Relaxed structures from a DFT study of SiH2(NHtBu)2 adsorbed on Ge(100)-(2×1), with one H on each dimer atom

They can include metastable forms and reference structures, such as a clean host or a free molecule. Learned potentials proposed many of the starting structures, and made any amorphous part.

A slab (C8Ge112H70N2Si), relaxed in r2SCAN+rVV10 with the first 64 atoms held:
193
Lattice="15.9997 0 0 0 15.9997 0 0 0 35" pbc="T T F"
H 0.803 2 5
H 3.196 2 5
H 4.803 2 5
H 7.196 2 5
H 8.803 2 5
H 11.196 2 5
H 12.803 2 5
H 15.196 2 5
H 0.8 6 5.007
H 3.2 6 5.007
H 4.8 6 5.007
H 7.2 6 5.007
H 8.8 6 5.007
H 11.2 6 5.007
H 12.8 6 5.007
H 15.2 6 5.007
H 0.803 10 5
H 3.196 10 5
H 4.803 10 5
H 7.196 10 5
H 8.803 10 5
H 11.196 10 5
H 12.803 10 5
H 15.196 10 5
H 0.8 14 5.007
H 3.2 14 5.007
H 4.8 14 5.007
H 7.2 14 5.007
H 8.8 14 5.007
H 11.2 14 5.007
H 12.8 14 5.007
H 15.2 14 5.007
Ge 2 2 5.937
Ge 6 2 5.937
Ge 10 2 5.937
Ge 14 2 5.937
Ge 2 6 5.937
Ge 6 6 5.937
Ge 10 6 5.937
Ge 14 6 5.937
Ge 2 10 5.937
Ge 6 10 5.937
Ge 10 10 5.937
Ge 14 10 5.937
Ge 2 14 5.937
Ge 6 14 5.937
Ge 10 14 5.937
Ge 14 14 5.937
Ge 2 0 7.352
Ge 6 0 7.352
Ge 10 0 7.352
Ge 14 0 7.352
Ge 2 4 7.352
Ge 6 4 7.352
Ge 10 4 7.352
Ge 14 4 7.352
Ge 2 8 7.352
Ge 6 8 7.352
Ge 10 8 7.352
Ge 14 8 7.352
Ge 2 12 7.352
Ge 6 12 7.352
Ge 10 12 7.352
Ge 14 12 7.352
Ge 0.001 0.031 8.758
Ge 4 0.031 8.76
Ge 7.999 0.03 8.758
Ge 12 0.031 8.76
Ge 0.001 3.971 8.758
Ge 4 3.968 8.759
Ge 7.999 3.969 8.757
Ge 12 3.97 8.76
Ge 0 8.033 8.761
Ge 4 8.031 8.76
Ge 8 8.032 8.76
Ge 12 8.031 8.761
Ge 0 11.967 8.761
Ge 4 11.968 8.76
Ge 8 11.966 8.76
Ge 12 11.968 8.761
Ge 4 5.999 10.085
Ge 7.998 5.999 10.084
Ge 11.999 6.001 10.089
Ge 15.998 6.002 10.087
Ge 0.002 14 10.084
Ge 4.001 14 10.087
Ge 8 13.999 10.085
Ge 12.001 13.999 10.088
Ge 0.004 2.001 10.251
Ge 4.001 2 10.258
Ge 7.996 2 10.251
Ge 11.999 2 10.255
Ge 4 10 10.257
Ge 8.004 9.999 10.261
Ge 12 9.999 10.261
Ge 15.996 9.999 10.262
Ge 2 5.999 11.447
Ge 5.999 5.999 11.448
Ge 9.996 6 11.448
Ge 2.001 14 11.45
Ge 6.002 13.999 11.449
Ge 9.999 13.997 11.449
Ge 14.004 14 11.448
Ge 14 6.004 11.453
Ge 2.001 2.001 11.718
Ge 6.001 1.999 11.719
Ge 9.993 2.001 11.709
Ge 14.006 2.003 11.708
Ge 2 10 11.72
Ge 6.001 9.997 11.719
Ge 10.004 9.996 11.728
Ge 13.996 9.997 11.729
Ge 2 4.118 13.008
Ge 6 4.117 13.008
Ge 9.994 4.112 13
Ge 14.003 4.114 13.002
Ge 2 7.881 13.005
Ge 6.002 7.88 13.009
Ge 10 7.876 13.014
Ge 13.991 7.879 13.025
Ge 2.001 12.118 13.011
Ge 6 12.116 13.007
Ge 10.003 12.117 13.014
Ge 14.003 12.12 13.014
Ge 2.002 15.883 13.007
Ge 6.002 15.88 13.01
Ge 9.994 15.887 12.999
Ge 14.007 15.891 12.997
Ge 12.001 15.274 14.249
Ge 11.998 4.732 14.255
Ge -0.001 4.752 14.27
Ge 4 4.752 14.268
Ge 8 4.752 14.268
Ge 0.003 7.248 14.27
Ge 4 7.247 14.267
Ge 7.999 7.247 14.274
Ge 11.989 7.22 14.276
Ge 8.001 12.746 14.27
Ge 0.003 12.759 14.273
Ge 4.002 12.752 14.27
Ge 12.003 12.787 14.255
Ge 4.001 15.247 14.27
Ge 8.003 15.243 14.272
Ge 0.001 15.254 14.267
H 3.999 4.217 15.711
H 8.002 4.211 15.709
H 11.998 4.193 15.697
H 15.998 4.215 15.712
H 11.967 7.706 15.732
H 0.026 7.783 15.711
H 3.997 7.783 15.71
H 7.994 7.78 15.715
H 0.008 12.233 15.719
H 4.003 12.217 15.713
H 8.001 12.198 15.708
H 12.014 12.314 15.714
H 4 15.783 15.713
H 8.007 15.779 15.715
H 12 15.8 15.695
H 15.998 15.791 15.709
H 10.779 10.02 15.871
H 13.511 9.499 16.01
C 13.753 10.021 16.939
H 13.277 11.004 16.919
H 14.833 10.175 16.976
H 10.327 12.161 17.087
H 13.803 7.303 17.28
Si 10.585 9.862 17.34
H 9.413 8.982 17.606
N 10.361 11.487 17.841
N 11.852 8.972 18.072
H 8.176 13.083 18.073
C 14.016 7.871 18.187
C 13.298 9.221 18.157
H 15.096 8.005 18.268
H 7.757 11.446 18.593
H 10.464 14.042 18.624
H 11.558 8.225 18.684
C 8.302 12.35 18.873
H 13.686 7.28 19.047
C 9.788 12.033 19.079
C 13.635 10.009 19.428
H 13.142 10.982 19.406
C 10.539 13.316 19.439
H 14.713 10.169 19.518
H 11.597 13.104 19.607
H 7.856 12.759 19.782
H 9.401 10.091 19.975
C 9.939 11.014 20.206
H 13.295 9.47 20.316
H 10.126 13.775 20.339
H 10.987 10.769 20.374
H 9.524 11.419 21.13

A slab (C8Ge112H70N2Si), relaxed in r2SCAN+rVV10 with the first 64 atoms held:
193
Lattice="15.9997 0 0 0 15.9997 0 0 0 35" pbc="T T F"
H 0.803 2 5
H 3.196 2 5
H 4.803 2 5
H 7.196 2 5
H 8.803 2 5
H 11.196 2 5
H 12.803 2 5
H 15.196 2 5
H 0.8 6 5.007
H 3.2 6 5.007
H 4.8 6 5.007
H 7.2 6 5.007
H 8.8 6 5.007
H 11.2 6 5.007
H 12.8 6 5.007
H 15.2 6 5.007
H 0.803 10 5
H 3.196 10 5
H 4.803 10 5
H 7.196 10 5
H 8.803 10 5
H 11.196 10 5
H 12.803 10 5
H 15.196 10 5
H 0.8 14 5.007
H 3.2 14 5.007
H 4.8 14 5.007
H 7.2 14 5.007
H 8.8 14 5.007
H 11.2 14 5.007
H 12.8 14 5.007
H 15.2 14 5.007
Ge 2 2 5.937
Ge 6 2 5.937
Ge 10 2 5.937
Ge 14 2 5.937
Ge 2 6 5.937
Ge 6 6 5.937
Ge 10 6 5.937
Ge 14 6 5.937
Ge 2 10 5.937
Ge 6 10 5.937
Ge 10 10 5.937
Ge 14 10 5.937
Ge 2 14 5.937
Ge 6 14 5.937
Ge 10 14 5.937
Ge 14 14 5.937
Ge 2 0 7.352
Ge 6 0 7.352
Ge 10 0 7.352
Ge 14 0 7.352
Ge 2 4 7.352
Ge 6 4 7.352
Ge 10 4 7.352
Ge 14 4 7.352
Ge 2 8 7.352
Ge 6 8 7.352
Ge 10 8 7.352
Ge 14 8 7.352
Ge 2 12 7.352
Ge 6 12 7.352
Ge 10 12 7.352
Ge 14 12 7.352
Ge 0 0.032 8.759
Ge 4.001 0.032 8.761
Ge 7.999 0.032 8.761
Ge 12 0.032 8.759
Ge -0.001 3.969 8.759
Ge 4.001 3.967 8.761
Ge 7.999 3.968 8.761
Ge 12.001 3.968 8.759
Ge 0 8.03 8.76
Ge 4 8.032 8.76
Ge 8 8.032 8.76
Ge 12.001 8.031 8.758
Ge -0.002 11.966 8.757
Ge 4.002 11.972 8.761
Ge 7.999 11.972 8.761
Ge 12.001 11.967 8.757
Ge 0 5.999 10.087
Ge 3.999 6 10.086
Ge 7.999 6 10.087
Ge 12.001 6 10.084
Ge 4.005 14.002 10.092
Ge 7.995 14.002 10.091
Ge 12.002 13.998 10.082
Ge 15.996 13.997 10.08
Ge -0.001 2.002 10.256
Ge 4.004 1.999 10.262
Ge 7.996 2 10.261
Ge 12 2 10.256
Ge 4 10.002 10.255
Ge 8 10.002 10.256
Ge 12.002 9.999 10.254
Ge 15.998 9.999 10.255
Ge 10.002 6 11.447
Ge 1.994 13.993 11.438
Ge 10.003 13.995 11.441
Ge 13.999 13.999 11.447
Ge 2 5.997 11.451
Ge 5.998 6 11.451
Ge 14 5.999 11.451
Ge 6.001 14.014 11.467
Ge 1.999 2 11.716
Ge 6.001 1.994 11.735
Ge 10 1.999 11.716
Ge 14 1.999 11.719
Ge 1.998 10.001 11.715
Ge 5.999 10.008 11.716
Ge 10.003 10.001 11.714
Ge 13.999 10 11.719
Ge 1.998 4.115 13.014
Ge 6.003 4.118 13.015
Ge 10.002 4.117 13.005
Ge 13.999 4.116 13.011
Ge 1.997 7.885 13.005
Ge 6.001 7.89 13.001
Ge 10.003 7.885 13.003
Ge 13.999 7.882 13.009
Ge 1.999 12.116 13.004
Ge 5.999 12.121 13.013
Ge 10.002 12.116 13.004
Ge 13.999 12.118 13.008
Ge 1.995 15.877 12.988
Ge 6 15.887 13.049
Ge 10.002 15.877 12.995
Ge 13.999 15.881 13.008
Ge -0.002 4.752 14.274
Ge 4.001 4.77 14.263
Ge 8.005 4.767 14.259
Ge 11.998 4.752 14.272
Ge 0 7.248 14.27
Ge 11.999 7.247 14.269
Ge 4.001 7.263 14.262
Ge 8.001 7.258 14.26
Ge 8.005 12.747 14.269
Ge 0.001 12.752 14.266
Ge 3.994 12.753 14.269
Ge 11.999 12.753 14.267
Ge 0.002 15.247 14.262
Ge 3.974 15.246 14.269
Ge 8.022 15.24 14.278
Ge 11.997 15.248 14.265
H 11.994 4.215 15.715
H 15.997 4.217 15.717
H 3.995 4.277 15.724
H 8.015 4.252 15.704
H 0.001 7.785 15.713
H 4 7.79 15.708
H 8.002 7.788 15.705
H 11.997 7.784 15.712
H 0.002 12.218 15.71
H 3.988 12.215 15.711
H 8.011 12.208 15.71
H 11.997 12.217 15.71
H 0.004 15.781 15.706
H 3.889 15.8 15.694
H 8.109 15.754 15.723
H 11.99 15.786 15.707
H 6.412 1.759 15.94
H 8.954 2.418 16.849
H 1.925 1.195 16.911
H 4.274 2.675 16.902
H 5.869 15.642 17.05
Si 5.976 1.115 17.217
H 1.986 2.891 17.418
N 4.452 1.848 17.455
H 6.879 3.778 17.576
C 2.049 1.857 17.771
C 9.248 2.371 17.9
H 9.819 1.451 18.048
H 9.905 3.218 18.112
H 3.35 15.464 18.084
C 3.398 1.604 18.447
N 7.137 1.24 18.479
H 1.222 1.689 18.465
C 7.229 3.678 18.607
H 7.57 0.362 18.731
C 8.008 2.38 18.804
H 7.867 4.536 18.823
C 3.477 0.155 18.92
H 3.547 3.587 19.319
H 6.36 3.711 19.265
H 4.44 15.95 19.395
C 3.564 2.545 19.647
H 2.694 15.956 19.654
H 4.519 2.357 20.14
C 8.438 2.261 20.266
H 8.978 1.325 20.432
H 2.761 2.402 20.375
H 9.098 3.084 20.546
H 7.565 2.273 20.921
